Relaxed structures from a DFT study of H at the asymmetric 52.2° grain boundary (3 -4 0)/(2 -11 10) (Σ75) in CsCl-type RuAl

They can include metastable forms and reference structures, such as a clean host or a free molecule. Learned potentials proposed many of the starting structures, and made any amorphous part.

A form of the boundary (155 Al, 8 H and 155 Ru atoms), relaxed in r2SCAN:
318
Lattice="8.9491 0 0.0019 -2.983 14.9152 -0.0012 2.0275 -0.9532 31.6985" pbc="T T T"
Ru -1.492 7.458 0
Ru 1.49 7.461 0.007
Al 2.979 5.362 0.245
Al 5.968 5.36 0.247
Al 0.001 5.364 0.258
Ru 1.49 3.275 0.574
Ru 4.467 3.279 0.577
Ru 7.461 3.278 0.579
Al -0.01 1.191 0.899
Al 2.979 1.193 0.91
Al 5.966 1.197 0.908
Ru -1.495 14.018 1.194
Ru 1.49 14.02 1.188
Ru 4.467 14.02 1.196
Al -0.006 11.928 1.484
Al 2.993 11.932 1.515
Al 5.958 11.937 1.517
Ru -1.497 9.845 1.836
Ru 1.498 9.847 1.837
Ru 4.488 9.847 1.839
Al -0.001 7.758 2.094
Al 3.013 7.759 2.089
Al 5.964 7.754 2.095
Ru 1.507 5.668 2.33
Ru 4.482 5.653 2.331
Ru 7.454 5.658 2.336
Al 0.005 3.575 2.655
Al 2.971 3.565 2.658
Al 5.961 3.567 2.659
Ru 1.464 1.484 2.993
Ru 4.468 1.493 3.006
Ru 7.444 1.488 3.015
Al -0.004 14.328 3.279
Al 2.966 14.319 3.291
Al 5.934 14.312 3.287
Ru -1.479 12.23 3.581
Ru 1.465 12.226 3.562
Ru 4.47 12.232 3.616
Al -0.006 10.152 3.952
Al 3.023 10.162 3.955
Al 5.972 10.162 3.975
Ru 1.534 8.084 4.153
Ru 4.502 8.063 4.215
Ru 7.459 8.071 4.177
Al 0.015 5.968 4.357
Al 3.028 5.957 4.384
Al 5.966 5.952 4.399
Ru 1.484 3.882 4.742
Ru 4.457 3.864 4.739
Ru 7.46 3.867 4.731
Al -0.035 1.81 5.14
Al 2.933 1.825 5.091
Al 5.943 1.816 5.145
Ru -1.53 14.649 5.345
Ru 4.422 14.62 5.419
Ru 1.448 14.665 5.389
Al 6.062 12.538 5.622
Al 2.851 12.556 5.582
Al 0.003 12.531 5.659
Ru 1.53 10.454 6.042
Ru -1.475 10.449 6.103
Al 0.066 8.383 6.2
Ru 4.512 10.508 6.162
Al 3.054 8.387 6.307
Al 6.003 8.38 6.337
Ru 1.538 6.263 6.41
Ru 7.516 6.252 6.435
Ru 4.53 6.217 6.527
Al 5.971 4.163 6.725
Al 0.005 4.18 6.756
Al 2.945 4.209 6.81
Al 8.888 0.03 7.343
Al 2.869 0.083 7.296
Ru 1.426 2.158 7.325
Ru 4.345 2.219 7.281
Al 5.856 0.151 7.418
Ru 7.419 2.181 7.412
Ru 4.401 12.732 7.572
Ru -1.478 12.887 7.832
Ru 1.469 12.874 7.868
Al 0.085 10.729 8.093
Al 2.971 10.654 8.22
Al 0.133 6.502 8.34
H 1.219 3.534 8.425
Al 3.025 6.532 8.388
Al 6.122 6.479 8.392
Ru 1.547 8.604 8.41
Ru 7.674 8.571 8.436
Al 6.081 10.667 8.38
H 7.789 3.506 8.5
Ru 4.595 8.58 8.568
H 5.01 3.303 8.8
Ru 1.142 0.342 9.535
Ru 5.671 13.161 9.557
Ru 3.238 13.847 9.558
Ru 5.204 1.656 9.663
Al 2.68 2.492 9.684
Ru 4.199 4.632 9.712
Al 0.653 14.555 9.654
Al 7.633 1.039 9.758
Ru 0.094 3.172 9.766
Al 6.595 3.81 10.143
H 1.961 11.783 10.077
Ru 7.79 6.042 10.336
Al 1.492 5.266 10.371
Ru 2.879 7.424 10.607
Al 5.311 6.812 10.726
Al 0.363 8.08 10.669
Ru 6.795 8.918 10.709
Ru 1.96 10.146 10.694
Al 4.378 9.475 10.964
Al -0.468 10.832 11.135
Ru 6.026 11.484 11.193
Ru 1.133 12.831 11.28
Al 3.589 12.208 11.41
Al -1.335 13.615 11.496
Ru 3.079 0.823 11.713
Ru 5.106 14.356 11.69
Al 5.554 0.121 11.758
Al 0.599 1.566 11.818
Al 4.565 2.897 11.944
Ru 7.057 2.189 11.976
Ru 2.092 3.578 12.032
Al 8.521 4.279 12.199
Ru 5.989 4.982 12.353
Al 3.491 5.657 12.411
Ru 0.975 6.4 12.55
Al 7.413 7.125 12.66
Ru 4.913 7.8 12.883
Al 2.433 8.522 12.857
Ru -0.032 9.165 12.942
Al 6.469 9.838 13.191
Ru 3.994 10.554 13.191
Al 1.505 11.225 13.26
Ru -0.973 11.952 13.355
Al 5.504 12.631 13.552
Ru 3.026 13.343 13.591
Al 0.555 14.034 13.615
Ru 1.043 -0.166 13.743
Al 7.484 0.543 13.945
Ru 5.01 1.237 13.952
Al 2.533 1.92 13.999
Ru 9.01 2.615 14.123
Al 6.516 3.299 14.253
Ru 4.023 3.986 14.283
Al 1.536 4.683 14.382
Ru 7.982 5.391 14.518
Al 5.495 6.062 14.672
Ru 2.99 6.789 14.721
Al 0.496 7.494 14.853
Ru 6.966 8.162 14.999
Al 4.471 8.894 15.149
Ru 1.988 9.567 15.15
Al -0.49 10.258 15.276
Ru 5.978 10.958 15.414
Al 3.492 11.643 15.479
Ru 1.008 12.34 15.524
Al -1.472 13.042 15.654
Al 5.492 -0.477 15.849
Ru 4.993 13.742 15.794
Ru 3.007 0.218 15.904
Al 9.472 0.918 16.044
Ru 6.992 1.621 16.174
Al 4.508 2.318 16.219
Ru 2.023 3.003 16.284
Al 8.49 3.703 16.422
Ru 6.013 4.394 16.548
Al 3.529 5.067 16.549
Ru 1.034 5.799 16.699
Al 7.504 6.466 16.845
Ru 5.01 7.172 16.977
Al 2.505 7.899 17.026
Ru 0.018 8.57 17.18
Al 6.464 9.277 17.316
Ru 3.977 9.975 17.415
Al 1.485 10.661 17.445
Ru -1.01 11.346 17.575
Al 5.467 12.041 17.699
Ru 2.99 12.724 17.746
Al 0.516 13.417 17.753
Ru 6.957 14.127 17.955
Al 7.446 -0.073 18.083
Ru 4.974 0.618 18.107
Al 2.496 1.33 18.146
Ru 8.973 2.008 18.343
Al 6.495 2.736 18.438
Ru 4.006 3.407 18.507
Al 1.531 4.122 18.507
Ru 8.032 4.795 18.756
Al 5.567 5.439 18.841
Ru 3.087 6.16 18.815
Al 0.587 6.836 19.038
Ru 7.025 7.561 19.148
Al 4.509 8.304 19.287
Ru 2.011 8.978 19.345
Al -0.521 9.681 19.499
Ru 5.908 10.383 19.667
Ru 0.944 11.772 19.722
Al 3.435 11.064 19.754
Al 7.401 12.395 19.88
Al 2.446 13.84 19.94
Ru 2.894 -0.395 20.008
Ru 4.921 13.138 19.985
Al 9.335 0.345 20.202
Al 4.412 1.752 20.288
Ru 6.867 1.13 20.418
Ru 1.974 2.476 20.506
Al 8.469 3.129 20.563
Al 3.622 4.486 20.735
Ru 6.04 3.815 21.004
Ru 1.205 5.043 20.989
Al 7.637 5.881 21.029
Al 2.69 7.149 20.972
Ru 5.121 6.537 21.091
Al 6.508 8.695 21.327
Ru 0.211 7.919 21.362
H 6.04 2.178 21.621
Al 1.405 10.151 21.555
Ru 7.906 10.789 21.932
Al 0.367 12.922 21.94
Al 7.347 -0.595 22.044
Ru 3.801 9.328 21.986
Al 5.32 11.468 22.014
Ru 2.796 12.305 22.035
Ru 4.762 0.113 22.14
Ru 2.329 0.8 22.141
Ru 6.858 13.619 22.163
H 2.99 10.658 22.898
Ru 3.406 5.38 23.13
H 0.211 10.454 23.198
Al 1.919 3.293 23.319
Ru 0.326 5.39 23.262
Ru 6.454 5.357 23.288
Al 4.975 7.429 23.31
Al 1.878 7.482 23.306
H 6.781 10.427 23.273
Al 7.867 7.459 23.358
Al 5.029 3.306 23.478
Al 7.915 3.231 23.605
Ru 6.531 1.086 23.83
Ru 9.479 1.074 23.866
Ru 3.599 1.229 24.126
Ru 0.581 11.78 24.286
Al 2.144 13.81 24.28
Ru 3.655 11.741 24.417
Ru 6.575 11.803 24.373
Al -0.887 13.93 24.355
Al 5.132 13.878 24.402
Al 5.055 9.752 24.888
Al 7.995 9.781 24.942
Al 2.029 9.797 24.973
Ru 3.47 7.744 25.171
Ru 0.484 7.708 25.263
Ru 6.462 7.698 25.288
Al 1.998 5.581 25.361
Al 4.946 5.574 25.391
Ru 3.489 3.452 25.536
Al 7.934 5.578 25.498
Ru 9.476 3.512 25.595
Ru 6.471 3.507 25.656
Al 7.997 1.43 26.039
Al 1.938 1.423 26.076
Al 5.15 1.405 26.116
Ru 3.578 -0.66 26.279
Ru 6.552 -0.705 26.309
Ru 9.53 -0.688 26.353
Al 2.057 12.145 26.553
Al 5.068 12.135 26.607
Al 8.035 12.151 26.558
Ru 0.54 10.094 26.967
Ru 3.543 10.097 26.959
Ru 6.516 10.078 26.956
Al 2.034 8.008 27.299
Al 4.972 8.003 27.314
Al 7.985 7.993 27.341
Ru 0.541 5.889 27.521
Ru 3.498 5.898 27.483
Ru 6.466 5.877 27.545
Al 2.028 3.799 27.723
Al 4.978 3.799 27.743
Al 8.006 3.809 27.746
Ru 3.53 1.729 28.082
Ru 6.535 1.735 28.136
Ru 9.479 1.731 28.117
Al 2.066 -0.352 28.411
Al 5.034 -0.358 28.407
Al 8.004 -0.367 28.419
Ru 0.556 12.473 28.683
Ru 3.532 12.468 28.692
Ru 6.536 12.477 28.705
Al 2.039 10.394 29.039
Al 5.029 10.396 29.04
Al 7.996 10.386 29.043
Ru 0.546 8.302 29.362
Ru 3.518 8.308 29.368
Ru 6.493 8.293 29.368
Al 2.036 6.207 29.603
Al 4.987 6.202 29.609
Al 8.001 6.203 29.604
Ru 3.512 4.113 29.859
Ru 6.502 4.113 29.861
Ru 9.497 4.116 29.863
Al 2.042 2.024 30.181
Al 5.007 2.028 30.183
Al 8.006 2.033 30.214
Ru 3.533 -0.059 30.502
Ru 6.51 -0.059 30.51
Ru 9.495 -0.058 30.504
Al 2.034 12.764 30.79
Al 5.021 12.767 30.789
Al 8.01 12.77 30.799
Ru 0.54 10.682 31.119
Ru 3.533 10.682 31.121
Ru 6.51 10.686 31.124
Al 7.999 8.597 31.44
Al 2.032 8.601 31.452
Al 5.021 8.598 31.453
Ru 6.51 6.5 31.691

The guest in the perfect crystal (72 Al, 1 H and 72 Ru atoms), relaxed in r2SCAN:
145
Lattice="13.3405 0 0 -6.6703 11.9321 0 -2.6681 5.9661 12.0065" pbc="T T T"
Ru 6.673 0.003 0.001
Ru 6.675 2.988 0.002
Ru -0.005 5.977 0
Ru 6.675 5.976 0
Ru 0 8.954 0.001
Ru 6.669 8.955 0.001
Al 4.68 1.488 0.673
Al 11.334 1.495 0.666
Al -2.003 4.482 0.668
Al 4.689 4.493 0.666
Al -2.004 7.467 0.668
Al 4.67 7.462 0.668
Al -2.004 10.447 0.666
Al 4.664 10.44 0.665
Ru 2.69 3.005 1.294
Ru 9.338 2.99 1.336
Ru 2.669 5.97 1.335
Ru 9.339 5.974 1.336
Ru -4.003 8.96 1.337
Ru 2.669 8.951 1.334
Ru -4.004 11.943 1.341
Ru 2.668 11.936 1.335
Al 0.575 1.445 1.957
Al 7.341 1.498 2.003
Al 0.653 4.493 1.996
Al 7.34 4.484 2.002
Al 0.668 7.461 2.004
Al 7.34 7.467 2.003
Al 0.677 10.437 2.001
Al 7.333 10.448 2.001
H 2.001 2.365 2.671
Ru -1.341 2.992 2.67
Ru 5.342 2.993 2.67
Ru -1.339 5.977 2.669
Ru 5.341 5.977 2.672
Ru -1.333 8.954 2.67
Ru 5.335 8.954 2.67
Ru -1.312 11.921 2.666
Ru 5.314 11.921 2.674
Al 3.348 4.494 3.344
Al 10.002 4.483 3.338
Al -3.338 7.467 3.337
Al 3.334 7.462 3.337
Al -3.331 10.448 3.34
Al 3.325 10.437 3.339
Al 3.331 13.43 3.337
Al -3.243 13.377 3.383
Ru 1.312 3.007 4.047
Ru 8.004 2.989 4.004
Ru 1.333 5.97 4.006
Ru 8.004 5.974 4.005
Ru 1.333 8.95 4.006
Ru 8.005 8.96 4.003
Ru -5.334 11.943 4
Ru 1.334 11.936 4.005
Al -0.689 4.493 4.674
Al 6.005 4.482 4.673
Al -0.668 7.462 4.672
Al 6.007 7.467 4.672
Al -0.663 10.44 4.675
Al 6.006 10.447 4.674
Al -0.663 13.426 4.675
Al 5.993 13.421 4.668
Ru 4.006 2.993 5.342
Ru 10.667 2.986 5.339
Ru -2.674 5.976 5.341
Ru 4.006 5.977 5.341
Ru -2.669 8.954 5.34
Ru 4.003 8.954 5.339
Ru 4 11.935 5.339
Ru -2.658 11.921 5.358
Al 2.011 4.493 6.023
Al 8.669 4.48 6.004
Al 2.002 7.462 6.005
Al 8.668 7.467 6.005
Al -4.674 10.447 6.005
Al 2.001 10.444 6.006
Al -4.66 13.421 6.011
Al 1.998 13.427 6.005
Ru -0.001 5.974 6.675
Ru 6.67 5.973 6.673
Ru 0.002 8.953 6.674
Ru 6.67 8.956 6.674
Ru 0.002 11.934 6.675
Ru 6.669 11.941 6.674
Ru -6.666 14.919 6.665
Ru 0 14.921 6.673
Al -2 4.477 7.337
Al 4.67 4.483 7.342
Al -2.002 7.464 7.34
Al 4.671 7.465 7.341
Al -1.998 10.438 7.349
Al 4.67 10.447 7.34
Al -2 13.432 7.34
Al 4.669 13.431 7.339
Ru 2.67 5.977 8.011
Ru 9.337 5.972 8.003
Ru -4.005 8.955 8.006
Ru 2.669 8.955 8.006
Ru -4.002 11.937 8.008
Ru 2.669 11.936 8.006
Ru -4.001 14.92 8.01
Ru 2.667 14.919 8.003
Al 0.667 4.479 8.671
Al 7.336 4.48 8.672
Al 0.666 7.465 8.675
Al 7.337 7.463 8.673
Al 0.668 10.443 8.677
Al 7.336 10.448 8.673
Al -6.004 13.431 8.673
Al 0.668 13.429 8.672
Ru -1.335 5.968 9.338
Ru 5.335 5.973 9.341
Ru -1.335 8.951 9.34
Ru 5.337 8.956 9.34
Ru -1.334 11.941 9.337
Ru 5.335 11.939 9.342
Ru -1.334 14.921 9.341
Ru 5.336 14.921 9.341
Al -3.338 7.463 10.004
Al 3.336 7.467 10.011
Al -3.336 10.448 10.005
Al 3.333 10.444 10.009
Al -3.336 13.43 10.007
Al 3.334 13.43 10.006
Al -3.335 16.412 10.008
Al 3.33 16.405 9.997
Ru 1.335 5.974 10.673
Ru 8.002 5.97 10.672
Ru 1.33 8.952 10.683
Ru 8.003 8.956 10.673
Ru -5.337 11.939 10.674
Ru 1.335 11.94 10.672
Ru -5.337 14.922 10.674
Ru 1.332 14.918 10.672
Al -0.676 7.454 11.337
Al 6.005 7.463 11.341
Al 6.005 10.447 11.341
Al -0.677 10.459 11.325
Al -0.668 13.428 11.341
Al 6.006 13.433 11.342
Al -7.333 16.413 11.342
Al -0.667 16.411 11.341
Ru -2.672 8.958 12.004
Ru 3.992 17.887 11.988

The boundary with its guests taken out again (155 Al and 155 Ru atoms), relaxed in r2SCAN:
310
Lattice="8.9491 0 0.0029 -2.983 14.9152 0.0158 2.0443 -0.9189 31.539" pbc="T T T"
Ru 1.489 7.462 0.006
Al -0.002 5.367 0.268
Al 2.977 5.365 0.255
Al 5.971 5.362 0.254
Ru 1.483 3.28 0.608
Ru 4.468 3.285 0.611
Ru 7.463 3.284 0.612
Al -0.015 1.192 0.907
Al 2.976 1.2 0.919
Al 5.971 1.201 0.917
Ru -1.494 14.019 1.184
Ru 1.49 14.02 1.172
Ru 4.466 14.017 1.182
Al -0.005 11.925 1.452
Al 2.994 11.929 1.482
Al 5.961 11.934 1.489
Ru -1.495 9.844 1.827
Ru 1.499 9.847 1.825
Ru 4.49 9.849 1.827
Al -0.001 7.755 2.091
Al 3.012 7.754 2.082
Al 5.968 7.752 2.09
Ru 4.485 5.644 2.337
Ru 1.503 5.662 2.342
Ru 7.452 5.654 2.349
Al -0.007 3.582 2.725
Al 2.962 3.571 2.708
Al 5.972 3.572 2.716
Ru 1.454 1.491 2.998
Ru 4.471 1.501 3.003
Ru 7.444 1.492 3.03
Al 0 14.329 3.256
Al 2.963 14.317 3.266
Al 5.933 14.308 3.258
Ru 1.466 12.219 3.534
Ru -1.474 12.224 3.554
Ru 4.472 12.228 3.588
Al -0.005 10.145 3.938
Al 3.022 10.158 3.938
Al 5.981 10.159 3.964
Ru 1.536 8.074 4.146
Ru 4.505 8.063 4.197
Ru 7.463 8.062 4.176
Al 5.962 5.949 4.403
Al 0.01 5.96 4.357
Al 3.038 5.954 4.379
Ru 1.481 3.893 4.834
Ru 4.452 3.862 4.799
Ru 7.447 3.881 4.845
Al 2.931 1.811 5.053
Al 5.937 1.82 5.141
Al -0.039 1.825 5.15
Ru -1.537 14.633 5.306
Ru 4.427 14.615 5.383
Ru 1.454 14.655 5.361
Al 0.01 12.524 5.63
Al 2.853 12.544 5.553
Al 6.063 12.522 5.59
Ru 1.529 10.453 6.02
Ru -1.462 10.452 6.1
Ru 4.514 10.506 6.136
Al 0.072 8.378 6.181
Al 3.057 8.394 6.274
Al 6.012 8.377 6.304
Ru 7.525 6.227 6.44
Ru 1.542 6.251 6.393
Ru 4.529 6.226 6.515
Al 5.883 4.139 6.897
Al 2.956 4.21 6.948
Al 0.017 4.138 6.976
Al 2.862 0.018 7.245
Al 8.885 0.032 7.305
Ru 1.461 2.114 7.318
Ru 4.291 2.15 7.297
Al 5.878 0.133 7.376
Ru 7.387 2.188 7.425
Ru 4.409 12.751 7.532
Ru -1.481 12.881 7.793
Ru 1.48 12.867 7.839
Al 0.113 10.761 8.119
Al 2.979 10.71 8.206
Al 0.155 6.556 8.318
Al 6.114 6.519 8.363
Al 3.03 6.59 8.351
Ru 1.562 8.644 8.377
Ru 7.676 8.6 8.395
Al 6.077 10.692 8.356
Ru 4.604 8.614 8.518
Ru 1.169 0.388 9.475
Ru 5.681 13.211 9.509
Ru 3.233 13.838 9.516
Ru 5.219 1.666 9.562
Al 2.721 2.588 9.599
Ru 0.171 3.188 9.599
Ru 4.259 4.707 9.551
Al 0.67 14.549 9.603
Al 7.657 1.07 9.708
Al 6.663 3.752 9.811
Al 1.528 5.278 10.277
Ru 7.784 6.03 10.264
Ru 2.876 7.481 10.557
Al 0.358 8.123 10.612
Ru 1.944 10.23 10.625
Al 5.301 6.859 10.667
Ru 6.793 8.944 10.656
Al 4.373 9.528 10.893
Al -0.477 10.872 11.064
Ru 6.033 11.528 11.14
Ru 1.156 12.829 11.238
Al 3.587 12.211 11.326
Al -1.303 13.636 11.422
Ru 3.091 0.871 11.624
Ru 5.115 14.393 11.634
Al 5.566 0.153 11.685
Al 0.61 1.618 11.726
Al 4.59 2.944 11.806
Ru 7.061 2.24 11.872
Ru 2.114 3.618 11.958
Al 8.544 4.302 12.099
Ru 6.019 4.998 12.223
Al 3.516 5.692 12.335
Ru 0.99 6.429 12.46
Al 7.422 7.156 12.584
Ru 4.917 7.843 12.816
Al 2.428 8.571 12.79
Ru -0.031 9.203 12.875
Al 6.475 9.878 13.127
Ru 4 10.586 13.131
Al 1.513 11.257 13.211
Ru -0.962 11.989 13.297
Al 5.512 12.659 13.487
Ru 3.038 13.375 13.514
Al 0.572 14.066 13.53
Ru 1.054 -0.135 13.653
Al 7.489 0.588 13.861
Ru 5.019 1.28 13.857
Al 2.544 1.949 13.919
Ru 9.023 2.648 14.026
Al 6.531 3.341 14.159
Ru 4.04 4.017 14.185
Al 1.549 4.723 14.302
Ru 7.994 5.427 14.429
Al 5.511 6.088 14.569
Ru 3.002 6.828 14.644
Al 0.507 7.529 14.772
Ru 6.976 8.193 14.923
Al 4.48 8.933 15.087
Ru 1.996 9.599 15.087
Al -0.482 10.292 15.214
Ru 5.987 10.994 15.348
Al 3.5 11.681 15.412
Ru 1.016 12.377 15.46
Al -1.465 13.082 15.586
Ru 5 13.781 15.718
Al 5.502 -0.442 15.77
Ru 3.02 0.25 15.821
Al 9.486 0.95 15.953
Ru 7.005 1.655 16.079
Al 4.521 2.351 16.127
Ru 2.033 3.038 16.191
Al 8.503 3.74 16.325
Ru 6.025 4.433 16.452
Al 3.54 5.098 16.452
Ru 1.045 5.838 16.616
Al 7.514 6.503 16.768
Ru 5.019 7.204 16.896
Al 2.51 7.944 16.97
Ru 0.026 8.605 17.111
Al 6.472 9.309 17.237
Ru 3.98 10.015 17.354
Al 1.49 10.691 17.38
Ru -1.003 11.383 17.513
Al 5.477 12.083 17.621
Ru 3.002 12.752 17.683
Al 0.532 13.443 17.679
Ru 6.967 14.167 17.886
Al 7.449 -0.034 18.009
Ru 4.983 0.656 18.025
Al 2.509 1.373 18.052
Ru 8.982 2.042 18.242
Al 6.508 2.775 18.328
Ru 4.02 3.446 18.408
Al 1.546 4.154 18.412
Ru 8.052 4.829 18.665
Al 5.592 5.461 18.749
Ru 3.104 6.189 18.723
Al 0.599 6.876 18.956
Ru 7.03 7.603 19.08
Al 4.505 8.339 19.205
Ru 2.002 9.033 19.316
Al -0.524 9.729 19.44
Ru 5.906 10.413 19.581
Al 3.431 11.087 19.733
Ru 0.959 11.792 19.667
Al 7.41 12.414 19.813
Ru 2.905 -0.361 19.906
Ru 4.93 13.161 19.915
Al 2.455 13.879 19.855
Al 9.324 0.396 20.118
Al 4.433 1.821 20.213
Ru 6.865 1.202 20.302
Ru 1.987 2.504 20.4
Al 8.498 3.16 20.476
Al 3.648 4.504 20.646
Ru 6.076 3.801 20.914
Ru 1.228 5.087 20.883
Al 7.662 5.909 20.927
Al 2.719 7.172 20.872
Ru 5.145 6.55 20.982
Ru 0.237 8.002 21.276
Al 6.492 8.754 21.262
Al 1.357 10.28 21.728
Al 0.363 12.962 21.831
Al 7.35 -0.517 21.936
Ru 7.85 10.843 21.941
Al 5.3 11.444 21.94
Ru 4.788 0.194 22.023
Ru 2.339 0.82 22.03
Ru 3.762 9.325 21.988
Ru 2.801 12.366 21.978
Ru 6.851 13.644 22.064
Ru 3.416 5.418 23.021
Ru 0.345 5.432 23.145
Al 1.944 3.34 23.184
Ru 6.459 5.388 23.162
Al 4.991 7.442 23.189
Al 1.906 7.513 23.177
Al 7.865 7.476 23.222
Al 5.042 3.322 23.334
Al 7.908 3.271 23.42
Ru 6.541 1.165 23.7
Ru 9.502 1.15 23.746
Ru 3.612 1.281 24.007
Ru 0.634 11.844 24.115
Ru 3.73 11.882 24.242
Ru 6.56 11.918 24.222
Al 2.142 13.899 24.163
Al -0.865 14 24.235
Al 5.158 14.014 24.294
Al 5.064 9.822 24.591
Al 2.138 9.892 24.642
Al 8.003 9.893 24.564
Ru 3.491 7.806 25.024
Ru 0.496 7.805 25.1
Ru 6.479 7.78 25.146
Al 2.009 5.654 25.236
Al 4.964 5.638 25.265
Ru 3.506 3.525 25.403
Ru 9.483 3.579 25.439
Al 7.949 5.654 25.358
Ru 6.491 3.579 25.519
Al 1.957 1.509 25.949
Al 8.011 1.508 25.909
Al 5.168 1.487 25.986
Ru 3.594 -0.583 26.156
Ru 6.566 -0.623 26.178
Ru 9.558 -0.601 26.234
Al 2.083 12.211 26.398
Al 8.059 12.207 26.389
Al 5.09 12.221 26.486
Ru 6.539 10.139 26.705
Ru 0.574 10.151 26.695
Ru 3.568 10.17 26.74
Al 2.059 8.082 27.136
Al 4.983 8.078 27.161
Al 8.01 8.072 27.182
Ru 3.515 5.969 27.343
Ru 0.557 5.97 27.364
Ru 6.484 5.958 27.394
Al 2.04 3.873 27.576
Al 4.998 3.874 27.602
Al 8.025 3.887 27.601
Ru 3.549 1.804 27.951
Ru 6.554 1.812 28.005
Ru 9.495 1.807 27.985
Al 2.088 -0.277 28.281
Al 5.057 -0.286 28.273
Al 8.02 -0.297 28.283
Ru 0.577 12.54 28.51
Ru 3.55 12.531 28.537
Ru 6.566 12.541 28.542
Al 8.027 10.449 28.814
Al 2.048 10.46 28.823
Al 5.058 10.461 28.831
Ru 0.568 8.377 29.191
Ru 3.536 8.387 29.202
Ru 6.518 8.37 29.198
Al 2.052 6.28 29.449
Al 8.021 6.276 29.448
Al 5.008 6.278 29.457
Ru 3.531 4.183 29.712
Ru 6.522 4.185 29.714
Ru 9.516 4.188 29.712
Al 2.059 2.098 30.05
Al 5.027 2.103 30.057
Al 8.026 2.107 30.087
Ru 3.554 0.014 30.357
Ru 6.531 0.012 30.368
Ru 9.514 0.013 30.356
Al 2.049 12.83 30.622
Al 5.044 12.832 30.621
Al 8.035 12.839 30.632
Ru 0.558 10.748 30.927
Ru 3.553 10.746 30.929
Ru 6.538 10.752 30.932
Al 2.05 8.67 31.285
Al 5.044 8.667 31.284
Al 8.022 8.664 31.272
Ru 0.553 6.539 31.539
Ru 6.532 6.57 31.533
